Relaxed structures from a DFT study of an O vacancy near the interface of La-doped HfO2/SiO2 on Si(001)

They can include metastable forms and reference structures, such as a clean host or a free molecule. Learned potentials proposed many of the starting structures, and made any amorphous part.

A reaction's end (H6Hf29La4O127Si122), relaxed in r2SCAN:
288
Lattice="10.8885 0 0 0 10.8885 0 -0.2157 0.2866 38.3443" pbc="T T T"
Si 7.335 1.5 0.135
Si 6.423 6.608 0.316
Si 3.547 9.479 0.273
Si 1.631 7.014 0.442
Si 9.238 3.973 0.45
Si 4.289 4.354 0.489
Si 9.932 10.037 0.484
Si 0.674 0.959 0.592
Si 5.516 2.63 1.481
Si 5.312 8.33 1.508
Si 10.868 8.211 1.64
Si 8.004 5.51 1.695
Si 2.492 0.04 1.758
Si 8.24 0.094 1.785
Si 10.748 2.784 1.802
Si 2.766 5.525 1.836
Si 4.027 1.419 2.923
Si 6.722 9.6 2.949
Si 6.715 4.059 3.026
Si 9.436 6.88 2.979
Si 1.309 4.146 3.065
Si 4.075 6.983 3.09
Si 9.435 1.488 3.233
Si 1.248 9.536 3.154
Si 5.357 0.063 4.338
Si 8.079 8.237 4.349
Si 2.692 2.77 4.372
Si 5.393 5.505 4.377
Si 10.801 5.524 4.376
Si 10.81 0.059 4.487
Si 8.043 2.821 4.513
Si 2.66 8.233 4.481
Si 4.009 4.162 5.744
Si 1.332 1.422 5.785
Si 6.679 1.409 5.785
Si 9.462 4.185 5.79
Si 1.273 6.855 5.782
Si 6.765 6.855 5.751
Si 4.032 9.617 5.778
Si 9.419 9.578 5.773
Si 8.072 0.052 7.125
Si 5.344 2.801 7.134
Si 10.827 2.799 7.119
Si 2.642 5.493 7.124
Si 5.388 8.224 7.108
Si 10.805 8.237 7.13
Si 2.679 0.068 7.16
Si 8.115 5.531 7.159
Si 4.006 1.446 8.522
Si 9.445 1.425 8.469
Si 1.292 4.145 8.497
Si 6.733 4.148 8.493
Si 4.015 6.863 8.472
Si 9.47 6.893 8.517
Si 1.295 9.586 8.502
Si 6.732 9.587 8.493
Si -0.056 0.099 9.839
Si 5.399 0.089 9.85
Si 2.626 2.785 9.872
Si 8.068 2.756 9.853
Si -0.05 5.523 9.851
Si 5.372 5.514 9.853
Si 2.661 8.205 9.858
Si 8.093 8.243 9.859
Si 9.466 4.128 11.147
Si 4.008 4.132 11.204
Si 6.742 6.873 11.219
Si 4.041 9.606 11.169
Si 9.451 9.644 11.174
Si 1.278 1.445 11.264
Si 6.706 1.431 11.294
Si 1.32 6.836 11.257
Si 8.1 5.431 12.506
Si 10.815 8.284 12.493
Si 2.713 10.955 12.549
Si 10.774 2.838 12.602
Si 2.679 5.418 12.63
Si 5.397 8.283 12.554
Si 8.134 10.973 12.614
Si 5.275 2.787 12.655
Si 9.483 6.836 13.761
Si 6.711 4.149 13.939
Si 4.061 6.875 13.871
Si 1.302 9.637 13.85
Si 9.435 1.498 14.01
Si 6.771 9.615 13.972
Si 3.914 1.411 14.102
Si 1.303 4.051 14.071
Si 0.325 0.457 15.108
Si 0.228 5.846 15.12
Si 7.949 7.926 15.124
Si 2.479 8.051 15.109
Si 5.643 5.797 15.227
Si 5.62 0.299 15.316
Si 2.001 2.162 15.433
Si 7.794 2.608 15.352
O 1.348 6.958 15.561
O 6.807 6.887 15.686
O 6.705 1.446 15.791
O 8.881 8.403 16.389
H -0.074 10.835 16.438
H 5.031 5.239 16.46
O 3.163 8.598 16.483
O 10.454 5.442 16.552
O 8.289 3.377 16.714
O 5.035 10.483 16.672
O 2.08 2.334 17.099
Si 3.794 9.753 17.405
O 2.646 10.8 17.777
Si 8.947 8.33 17.988
Si 10.588 5.655 18.129
Si 8.205 3.96 18.221
Si 1.937 1.257 18.344
O 7.284 5.29 18.336
O 9.451 9.758 18.511
O 0.363 0.884 18.618
O 9.979 7.144 18.555
O 7.488 7.947 18.56
O 9.676 4.46 18.744
O 1.217 5.58 18.684
O 4.349 9.063 18.758
O 7.603 2.803 19.154
O 5.261 6.642 19.181
Si 6.887 6.582 19.237
Si 10.323 10.749 19.466
O 2.594 1.708 19.743
Si 4.312 7.803 19.796
O 5.779 0.984 19.905
Si 2.01 5.744 20.1
O 2.835 7.163 20.075
Si 6.599 2.301 20.316
O 3.152 4.615 20.296
O 0.393 9.662 20.255
O 9.389 0.621 20.506
O 5.625 3.593 20.64
O 7.454 6.575 20.755
O 2.963 9.884 20.836
O 5.172 8.463 21.038
H 9.411 3.773 21.149
Hf 4.819 10.609 21.099
O 0.782 5.679 21.212
O 0.75 3.217 21.407
Si 4.352 4.323 21.36
La 10.058 7.633 21.425
Si 1.509 9.859 21.469
O 8.453 9.232 21.647
Hf 2.218 2.047 21.706
O 7.432 2.107 21.698
Si 10.607 4.377 21.866
O 5.028 5.63 22.017
H 9.578 5.595 22.027
Hf 8.373 0.32 22.19
O 1.183 0.364 22.232
O 3.974 0.936 22.355
Hf 6.812 8.306 22.373
O 1.173 8.598 22.382
O 6.325 10.404 22.447
O 3.655 3.428 22.513
La 7.524 4.64 22.517
O 7.78 6.81 23.244
O 10.362 4.083 23.472
O 2.701 6.779 23.528
O 9.694 0.531 23.576
O 10.248 7.54 23.738
Hf 4.528 6.34 23.877
O 5.309 8.122 23.86
O 1.977 2.055 23.953
Hf 4.038 1.742 24.239
O 5.906 2.301 24.242
O 6.151 4.983 24.372
Hf 1.237 7.828 24.357
O 7.594 9.15 24.355
Hf 0.542 0.808 24.565
O 1.384 9.878 24.902
Hf 8.701 7.543 24.998
O 4.129 10.779 25.014
O 0.89 5.918 25.256
Hf 5.863 9.75 25.252
Hf 10.668 4.262 25.454
O 9.03 5.542 25.57
O 10.388 2.138 25.739
Hf 6.011 3.608 25.784
O 4.185 5.89 25.814
O 4.181 2.708 26.178
O 2.236 7.882 26.232
O 9.868 8.483 26.313
O 7.768 3.078 26.454
Hf 2.759 9.839 26.541
O 1.878 0.857 26.644
O 4.799 8.69 26.571
O 6.644 10.928 26.639
Hf 2.32 5.881 26.731
O 1.524 3.958 26.78
O 7.418 7.398 26.806
O 6.291 5.046 27.313
Hf 5.381 6.869 27.329
Hf 9.177 1.976 27.446
O 9.905 4.105 27.484
Hf 8.279 5.418 27.501
Hf 3.145 1.976 27.79
O 9.658 10.903 27.76
O 4.031 10.889 27.932
Hf 8.98 8.765 28.037
O 3.778 5.939 28.254
O 1.062 6.138 28.332
O 1.688 9.544 28.387
Hf 6.119 0.344 28.521
O 9.209 6.773 28.689
O -0.152 2.14 28.802
Hf 0.664 4.065 28.768
O 7.59 1.768 28.927
O 5.014 2.123 29.028
O 7.379 9.604 29.024
O 2.499 3.381 29.137
Hf 0.322 11.04 29.164
O 5.754 7.222 29.279
O 8.032 4.605 29.393
O 2.235 0.913 29.546
O 10.325 9.146 29.508
Hf 1.135 7.71 29.675
O 3.195 8.007 29.778
Hf 3.22 10.027 29.946
Hf 6.685 3.28 30.109
O 5.222 10.209 30.138
Hf 4.11 6.16 30.205
O 5.093 4.43 30.491
O -0.073 4.629 30.624
Hf 6.435 8.623 30.624
O 2.135 5.801 30.784
Hf 9.063 5.883 30.771
O 8.076 7.609 30.879
O 10.698 7.127 31.001
La 3.566 2.343 31.118
O -0.1 0.525 31.168
O 1.486 9.236 31.167
O 6.09 2.001 31.63
O 1.169 2.907 31.738
O 5.078 7.428 31.728
O 7.838 4.276 31.816
Si 1.318 4.687 31.764
O 3.323 10.893 31.839
La 9.745 8.938 31.992
Si 0.037 1.794 32.17
O 9.425 2.345 32.273
O 7.224 9.588 32.445
O 2.944 4.338 32.482
O 9.246 6.554 32.917
Si 8.464 3.396 33.034
Hf 2.268 9.696 33.039
O 0.651 5.24 33.121
Si 6.009 1.969 33.254
Si 4.603 7.436 33.296
O 3.071 7.927 33.34
O 4.795 3.039 33.587
O 0.509 1.339 33.679
Si 3.952 4.457 33.744
O 4.778 5.867 33.74
O 5.751 0.465 33.793
Si 10.136 5.611 33.848
O 7.361 2.568 33.882
O 0.286 9.729 33.855
Si 6.454 9.863 33.856
O 9.313 4.231 34.106
O 5.473 8.569 34.078
O 3.046 10.658 34.601
Si 0.032 11.086 34.758
O 3.198 4.442 35.143
O 9.409 0.532 35.241
O 7.377 9.886 35.204
O 10.505 6.184 35.309
Si 2.608 0.4 35.994
O 2.739 2.018 36.011
O 0.985 11 36.065
Si 8.231 10.817 36.219
Si 2.483 3.579 36.29
O 0.933 4.056 36.332
Si 0.082 5.41 36.646
O 7.242 0.979 37.013
O 3.461 10.636 37.224
H 6.85 7.415 37.426
O 9.032 9.96 37.35
O 9.674 4.997 37.503
O 0.952 6.482 37.467
H 0.82 1.803 37.626
O 3.169 3.95 37.685
O 8.017 3.117 38.193
O 5.094 5.759 38.188
O 2.408 8.472 38.219

A reaction's end (H4Hf29La4O127Si122), relaxed in r2SCAN:
286
Lattice="10.8885 0 0 0 10.8885 0 -0.2157 0.2866 38.3443" pbc="T T T"
Si 7.339 1.499 0.142
Si 6.425 6.605 0.324
Si 3.551 9.478 0.28
Si 9.244 3.97 0.46
Si 4.292 4.351 0.501
Si 1.636 7.012 0.451
Si 9.937 10.036 0.489
Si 0.679 0.958 0.6
Si 5.52 2.626 1.489
Si 5.314 8.327 1.516
Si 10.87 8.209 1.646
Si 8.008 5.508 1.702
Si 2.494 0.037 1.766
Si 8.243 0.09 1.791
Si 10.751 2.78 1.812
Si 2.769 5.523 1.847
Si 4.03 1.415 2.932
Si 6.718 4.056 3.033
Si 9.438 6.877 2.986
Si 6.724 9.596 2.956
Si 1.311 4.143 3.074
Si 4.078 6.981 3.099
Si 9.437 1.484 3.241
Si 1.25 9.533 3.161
Si 5.359 0.058 4.346
Si 2.693 2.766 4.381
Si 5.395 5.501 4.385
Si 10.801 5.52 4.385
Si 8.08 8.233 4.357
Si 10.811 0.054 4.494
Si 8.044 2.816 4.521
Si 2.661 8.23 4.49
Si 1.332 1.417 5.793
Si 6.679 1.405 5.793
Si 4.01 4.158 5.752
Si 9.461 4.18 5.798
Si 1.273 6.851 5.79
Si 6.765 6.85 5.759
Si 4.032 9.613 5.786
Si 9.419 9.573 5.78
Si 5.343 2.795 7.142
Si 10.826 2.792 7.127
Si 2.642 5.488 7.132
Si 5.387 8.219 7.117
Si 10.804 8.232 7.138
Si 8.071 10.935 7.133
Si 2.678 0.063 7.168
Si 8.113 5.525 7.168
Si 4.004 1.442 8.53
Si 9.444 1.418 8.478
Si 1.29 4.14 8.504
Si 6.731 4.142 8.501
Si 4.014 6.858 8.481
Si 9.468 6.887 8.524
Si 1.294 9.581 8.51
Si 6.731 9.581 8.501
Si 10.831 0.091 9.849
Si 5.395 0.081 9.856
Si 8.065 2.749 9.86
Si 2.622 2.78 9.88
Si -0.052 5.517 9.858
Si 5.37 5.507 9.862
Si 2.658 8.199 9.867
Si 8.091 8.237 9.868
Si 4.002 4.127 11.213
Si 9.462 4.12 11.151
Si 6.74 6.866 11.228
Si 4.037 9.6 11.177
Si 9.451 9.634 11.185
Si 1.275 1.439 11.274
Si 6.701 1.423 11.3
Si 1.315 6.83 11.266
Si 8.099 5.423 12.512
Si 10.811 8.272 12.509
Si 10.769 2.835 12.609
Si 2.672 5.414 12.641
Si 5.392 8.275 12.561
Si 2.707 10.947 12.559
Si 8.131 10.965 12.619
Si 5.267 2.777 12.659
Si 9.483 6.818 13.778
Si 6.703 4.141 13.937
Si 4.052 6.872 13.882
Si 1.298 9.629 13.863
Si 9.429 1.493 14.013
Si 6.77 9.605 13.975
Si 3.905 1.405 14.112
Si 1.294 4.048 14.082
Si 0.315 0.45 15.113
Si 7.941 7.909 15.127
Si 2.476 8.048 15.13
Si 0.226 5.837 15.155
Si 5.633 5.783 15.228
Si 5.617 0.291 15.311
Si 1.985 2.159 15.44
Si 7.784 2.603 15.35
O 1.347 6.954 15.583
O 6.794 6.874 15.687
O 6.699 1.439 15.786
O 8.877 8.366 16.393
H -0.088 10.83 16.441
H 5.023 5.218 16.458
O 3.158 8.599 16.506
O 10.473 5.425 16.594
O 8.264 3.373 16.715
O 5.043 10.473 16.669
O 2.04 2.342 17.108
Si 3.796 9.766 17.41
O 2.659 10.828 17.768
Si 8.919 8.309 17.994
Si 8.167 3.949 18.223
Si 10.55 5.632 18.177
Si 1.91 1.257 18.345
O 7.252 5.284 18.333
O 7.447 7.948 18.546
O 9.427 9.742 18.49
O 0.353 0.835 18.618
O 9.918 7.112 18.587
O 9.637 4.422 18.758
O 1.152 5.588 18.792
O 4.343 9.107 18.782
O 7.544 2.797 19.148
Si 6.847 6.583 19.22
O 5.224 6.654 19.153
Si 10.313 10.695 19.464
O 2.546 1.718 19.753
Si 4.304 7.825 19.79
O 5.771 0.953 19.937
Si 2.034 5.773 20.15
O 2.832 7.198 20.071
O 3.194 4.643 20.23
Si 6.59 2.271 20.335
O 0.364 9.597 20.252
O 9.387 0.587 20.498
O 5.598 3.538 20.715
O 7.379 6.578 20.748
O 2.927 9.859 20.886
O 5.163 8.456 21.044
Hf 4.78 10.6 21.129
O 0.532 3.155 21.297
Si 4.299 4.288 21.363
O 0.971 5.696 21.392
La 9.992 7.449 21.489
Si 1.454 9.815 21.483
O 8.475 9.19 21.633
Hf 2.077 2.052 21.688
O 7.481 2.099 21.688
Si 10.617 4.447 21.887
O 4.998 5.551 22.095
O 1.125 0.339 22.228
Hf 8.386 0.275 22.177
O 3.922 0.969 22.334
Hf 6.831 8.274 22.338
O 1.1 8.579 22.421
O 3.487 3.438 22.471
O 6.325 10.395 22.454
La 7.395 4.568 22.565
O 7.921 6.787 23.128
O 10.527 4.124 23.508
O 9.668 0.515 23.598
O 2.714 6.85 23.599
O 10.258 7.45 23.772
O 5.349 8.104 23.841
O 1.939 2.042 23.95
Hf 4.526 6.353 23.915
O 5.79 2.628 24.071
Hf 4 1.809 24.193
O 7.604 9.109 24.333
Hf 1.217 7.844 24.4
O 6.278 5.192 24.487
Hf 0.514 0.798 24.581
O 1.398 9.888 24.925
Hf 8.682 7.494 24.985
O 4.183 10.84 24.986
Hf 5.876 9.747 25.219
O 0.896 5.94 25.316
Hf 10.691 4.273 25.481
O 9.033 5.52 25.603
O 10.379 2.147 25.741
Hf 5.981 3.706 25.798
O 4.192 5.804 25.836
O 4.205 2.693 26.175
O 2.255 7.89 26.278
O 9.868 8.469 26.272
O 7.691 2.991 26.398
O 4.804 8.677 26.527
Hf 2.781 9.852 26.544
O 6.67 10.89 26.631
O 1.883 0.864 26.664
O 1.525 3.954 26.805
Hf 2.323 5.887 26.765
O 7.433 7.413 26.826
Hf 5.396 6.877 27.338
Hf 9.149 1.983 27.428
O 6.322 5.059 27.37
O 9.872 4.087 27.51
Hf 8.308 5.466 27.547
O 9.667 10.909 27.732
Hf 3.158 1.987 27.792
O 4.051 10.894 27.922
Hf 8.993 8.8 28.003
O 3.798 5.952 28.269
O 1.065 6.125 28.365
O 1.704 9.558 28.385
Hf 6.129 0.352 28.51
O 9.238 6.816 28.702
O -0.162 2.136 28.801
Hf 0.657 4.048 28.788
O 7.594 1.785 28.926
O 5.02 2.129 29.031
O 7.401 9.623 29.031
O 2.503 3.386 29.147
Hf 0.335 11.053 29.148
O 5.763 7.251 29.275
O 8.045 4.638 29.425
O 2.251 0.92 29.548
O 10.335 9.164 29.491
Hf 1.134 7.723 29.676
O 3.197 8.015 29.777
Hf 3.229 10.034 29.95
Hf 6.695 3.298 30.119
O 5.234 10.224 30.13
Hf 4.119 6.177 30.22
O 5.104 4.444 30.499
O -0.06 4.644 30.641
Hf 6.452 8.644 30.625
O 2.157 5.81 30.812
Hf 9.077 5.898 30.81
O 8.084 7.618 30.897
O 10.711 7.151 31.019
La 3.578 2.348 31.122
O -0.088 0.529 31.16
O 1.496 9.246 31.168
O 6.102 2.013 31.635
O 1.179 2.91 31.735
O 5.09 7.447 31.728
O 7.847 4.279 31.836
Si 1.335 4.693 31.779
O 3.336 10.897 31.844
La 9.757 8.97 31.981
Si 0.049 1.796 32.167
O 9.436 2.345 32.274
O 7.235 9.607 32.447
O 2.95 4.327 32.503
O 9.256 6.547 32.928
Si 8.479 3.392 33.045
Hf 2.278 9.702 33.043
O 0.665 5.243 33.137
Si 6.022 1.975 33.26
Si 4.616 7.445 33.297
O 3.083 7.934 33.342
O 4.813 3.047 33.597
O 0.52 1.34 33.676
O 4.788 5.874 33.734
O 5.756 0.471 33.795
Si 3.967 4.462 33.755
O 7.378 2.561 33.891
Si 10.148 5.608 33.862
O 0.293 9.734 33.857
Si 6.464 9.873 33.859
O 9.332 4.223 34.117
O 5.488 8.575 34.08
O 3.055 10.658 34.607
Si 0.041 11.092 34.76
O 9.418 0.538 35.244
O 3.227 4.45 35.163
O 7.387 9.894 35.205
O 10.509 6.185 35.323
Si 2.617 0.403 35.999
O 2.752 2.02 36.012
O 0.994 11.007 36.066
Si 8.241 10.823 36.224
Si 2.496 3.581 36.297
O 0.945 4.058 36.327
Si 0.091 5.407 36.656
O 7.25 0.982 37.017
O 3.465 10.637 37.232
H 6.85 7.412 37.433
O 9.042 9.964 37.352
O 9.686 4.988 37.512
O 0.962 6.476 37.478
H 0.825 1.802 37.633
O 3.168 3.947 37.7
O 8.02 3.117 38.201
O 5.096 5.755 38.196
O 2.411 8.472 38.227

A reaction's end (H6Hf29La4O127Si122), relaxed in HSE06:
288
Lattice="10.8885 0 0 0 10.8885 0 -0.2157 0.2866 38.3443" pbc="T T T"
Si 7.347 1.509 0.163
Si 6.433 6.615 0.342
Si 3.55 9.481 0.29
Si 9.25 3.975 0.471
Si 4.308 4.36 0.519
Si 1.634 7.023 0.464
Si 9.936 10.042 0.518
Si 0.68 0.957 0.629
Si 5.535 2.636 1.508
Si 5.315 8.336 1.527
Si 8.02 5.517 1.714
Si -0.009 8.221 1.669
Si 2.504 0.042 1.781
Si 8.246 0.103 1.813
Si 10.753 2.786 1.829
Si 2.773 5.53 1.853
Si 4.04 1.424 2.943
Si 6.732 4.066 3.047
Si 9.448 6.886 3
Si 6.727 9.605 2.967
Si 1.318 4.151 3.084
Si 4.082 6.989 3.107
Si 1.261 9.543 3.177
Si 9.443 1.494 3.259
Si 5.368 0.069 4.356
Si 2.704 2.776 4.386
Si 5.405 5.513 4.389
Si 10.813 5.531 4.394
Si 8.089 8.245 4.362
Si 10.823 0.067 4.504
Si 8.054 2.829 4.536
Si 2.671 8.239 4.501
Si 1.344 1.43 5.799
Si 6.688 1.416 5.801
Si 4.021 4.17 5.753
Si 9.474 4.194 5.807
Si 1.284 6.862 5.798
Si 6.776 6.863 5.761
Si 4.043 9.625 5.794
Si 9.43 9.585 5.784
Si 8.085 0.06 7.133
Si 5.354 2.811 7.144
Si 10.84 2.806 7.13
Si 2.657 5.5 7.133
Si 5.403 8.233 7.117
Si 10.817 8.247 7.139
Si 2.691 0.078 7.172
Si 8.127 5.543 7.17
Si 9.458 1.43 8.475
Si 4.016 1.459 8.531
Si 1.304 4.154 8.502
Si 6.745 4.159 8.498
Si 4.032 6.872 8.477
Si 9.482 6.905 8.526
Si 1.307 9.596 8.51
Si 6.745 9.596 8.5
Si -0.043 0.108 9.848
Si 5.412 0.101 9.849
Si 2.634 2.797 9.88
Si 8.08 2.764 9.85
Si -0.034 5.535 9.852
Si 5.388 5.524 9.859
Si 2.678 8.216 9.857
Si 8.107 8.258 9.868
Si 9.481 4.134 11.136
Si 4.018 4.147 11.206
Si 6.759 6.884 11.223
Si 4.053 9.62 11.165
Si 9.465 9.656 11.185
Si 6.716 1.445 11.29
Si 1.286 1.457 11.273
Si 1.341 6.847 11.252
Si 8.121 5.433 12.495
Si -0.051 8.286 12.488
Si 5.412 8.302 12.546
Si 2.725 10.966 12.547
Si 8.149 0.112 12.613
Si 5.28 2.795 12.647
Si 10.781 2.857 12.604
Si 2.698 5.438 12.633
Si 9.523 6.82 13.748
Si 1.313 9.648 13.843
Si 6.717 4.16 13.916
Si 4.076 6.904 13.87
Si 9.436 1.532 14.018
Si 6.787 9.636 13.957
Si 3.922 1.423 14.1
Si 1.319 4.067 14.063
Si 0.332 0.477 15.084
Si 7.994 7.944 15.066
Si 2.495 8.077 15.117
Si 0.262 5.849 15.15
Si 5.676 5.824 15.197
Si 5.63 0.311 15.308
Si 1.999 2.178 15.419
Si 7.778 2.641 15.362
O 6.858 6.9 15.618
O 1.376 6.974 15.557
O 6.707 1.461 15.776
O 8.983 8.422 16.29
H 5.086 5.279 16.445
H -0.056 10.865 16.418
O 3.162 8.638 16.493
O 10.551 5.419 16.6
O 8.205 3.44 16.727
O 5.042 10.5 16.662
O 2.027 2.358 17.086
Si 3.795 9.799 17.405
O 2.661 10.864 17.756
Si 8.939 8.341 17.891
Si 8.133 3.988 18.25
Si 10.551 5.649 18.179
Si 1.896 1.282 18.33
O 7.416 7.994 18.274
O 7.255 5.341 18.413
O 9.893 7.132 18.533
O 9.437 9.746 18.469
O 0.343 0.847 18.609
O 9.623 4.447 18.747
O 4.319 9.145 18.787
O 1.117 5.622 18.878
O 7.532 2.804 19.149
O 5.237 6.73 19.147
Si 6.861 6.736 19.15
Si 10.298 10.711 19.451
O 2.515 1.752 19.74
Si 4.292 7.867 19.795
O 5.925 0.876 20.04
O 2.83 7.226 20.087
Si 2.04 5.801 20.21
O 3.191 4.682 20.324
O 0.346 9.631 20.267
Si 6.61 2.299 20.377
O 9.35 0.587 20.476
O 5.451 3.407 20.618
O 7.447 7.012 20.62
H 7.52 4.686 20.858
H 8.284 4.654 20.915
O 2.917 9.939 20.886
O 5.124 8.487 21.069
Hf 4.807 10.598 21.176
O 0.588 3.186 21.358
Si 4.343 4.267 21.401
O 0.985 5.729 21.468
La 9.968 7.47 21.465
Si 1.45 9.839 21.483
Hf 2.118 2.048 21.69
O 7.484 2.169 21.757
O 8.517 9.216 21.762
Si 10.666 4.478 21.905
O 5.096 5.483 22.141
Hf 8.365 0.296 22.172
O 1.117 0.352 22.259
Hf 6.853 8.215 22.314
O 3.938 0.987 22.359
O 1.127 8.581 22.399
O 3.511 3.433 22.525
O 6.315 10.369 22.554
O 7.915 6.687 23.105
La 7.81 4.294 23.236
O 10.436 4.087 23.523
O 9.632 0.583 23.589
O 2.771 6.823 23.629
O 10.267 7.449 23.754
O 5.371 8.05 23.82
Hf 4.583 6.289 23.919
O 1.938 2.039 23.983
Hf 4.004 1.831 24.209
O 5.811 2.664 24.212
Hf 1.244 7.822 24.359
O 7.607 9.036 24.388
Hf 0.503 0.78 24.553
O 6.301 5.208 24.688
O 1.368 9.87 24.914
Hf 8.692 7.451 24.97
O 4.137 10.837 24.984
Hf 5.86 9.738 25.148
O 0.906 5.922 25.295
Hf -0.137 4.235 25.516
O 9.021 5.427 25.526
O 10.35 2.133 25.731
O 4.193 5.72 25.866
Hf 5.856 3.736 25.964
O 4.117 2.663 26.201
O 2.255 7.887 26.253
O 9.835 8.409 26.303
O 7.675 3.126 26.472
O 4.822 8.658 26.487
Hf 2.767 9.848 26.527
O 6.61 10.903 26.581
O 1.832 0.82 26.701
O 1.541 3.957 26.82
Hf 2.322 5.901 26.765
O 7.437 7.296 26.826
Hf 5.399 6.882 27.348
Hf 9.145 1.977 27.444
O 9.913 4.085 27.483
O 6.257 5.027 27.54
Hf 8.268 5.372 27.511
O 9.641 10.903 27.744
Hf 3.113 1.943 27.825
O 4.023 10.86 27.932
Hf 8.977 8.716 28.029
O 3.769 6.013 28.277
O 1.063 6.121 28.369
O 1.709 9.525 28.409
Hf 6.111 0.319 28.474
O 9.208 6.729 28.695
O 10.713 2.13 28.786
Hf 0.658 4.055 28.803
O 7.562 1.755 28.896
O 4.996 2.105 29.012
O 7.369 9.584 28.985
Hf 0.314 11.027 29.136
O 2.488 3.366 29.161
O 5.742 7.266 29.284
O 8.091 4.555 29.407
O 10.331 9.13 29.482
O 2.228 0.904 29.561
Hf 1.146 7.713 29.696
O 3.19 8.013 29.861
Hf 3.224 10.03 29.957
Hf 6.672 3.284 30.093
O 5.232 10.21 30.124
Hf 4.122 6.177 30.228
O 5.087 4.427 30.489
Hf 6.455 8.643 30.635
O -0.061 4.627 30.651
O 2.162 5.768 30.817
Hf 9.072 5.883 30.774
O 8.098 7.623 30.867
O 10.705 7.123 31
O -0.124 0.531 31.142
La 3.562 2.348 31.13
O 1.46 9.242 31.195
O 6.084 2.014 31.619
O 1.173 2.893 31.742
O 5.118 7.425 31.74
O 7.826 4.292 31.817
Si 1.326 4.672 31.79
O 3.321 10.896 31.84
La 9.774 8.927 31.996
Si 0.026 1.786 32.156
O 9.429 2.37 32.257
O 2.935 4.3 32.528
O 7.259 9.588 32.462
O 9.266 6.569 32.924
Si 8.462 3.41 33.024
O 0.651 5.233 33.138
Hf 2.278 9.704 33.053
Si 6.02 1.968 33.244
Si 4.632 7.437 33.305
O 3.109 7.948 33.342
O 4.811 3.033 33.588
O 0.483 1.319 33.662
O 4.777 5.863 33.735
O 5.774 0.46 33.775
Si 3.966 4.446 33.765
O 7.371 2.566 33.865
Si 10.137 5.615 33.86
O 0.291 9.721 33.868
Si 6.482 9.864 33.869
O 9.299 4.244 34.101
O 5.51 8.563 34.085
O 3.04 10.677 34.613
Si 0.028 11.08 34.762
O 3.253 4.433 35.181
O 7.375 9.899 35.232
O 9.411 0.518 35.259
O 10.505 6.175 35.324
Si 2.604 0.409 36.011
O 2.742 2.023 36.043
O 0.983 11.017 36.066
Si 2.511 3.586 36.322
Si 8.237 10.822 36.25
O 0.97 4.083 36.352
Si 0.094 5.418 36.666
O 7.254 0.987 37.043
O 3.45 10.633 37.237
O 9.038 9.972 37.383
O 9.697 4.982 37.522
O 0.936 6.507 37.487
H 6.855 7.421 37.45
H 0.816 1.789 37.655
O 3.195 3.947 37.717
O 8.021 3.126 38.22
O 5.109 5.763 38.22
O 2.416 8.474 38.246
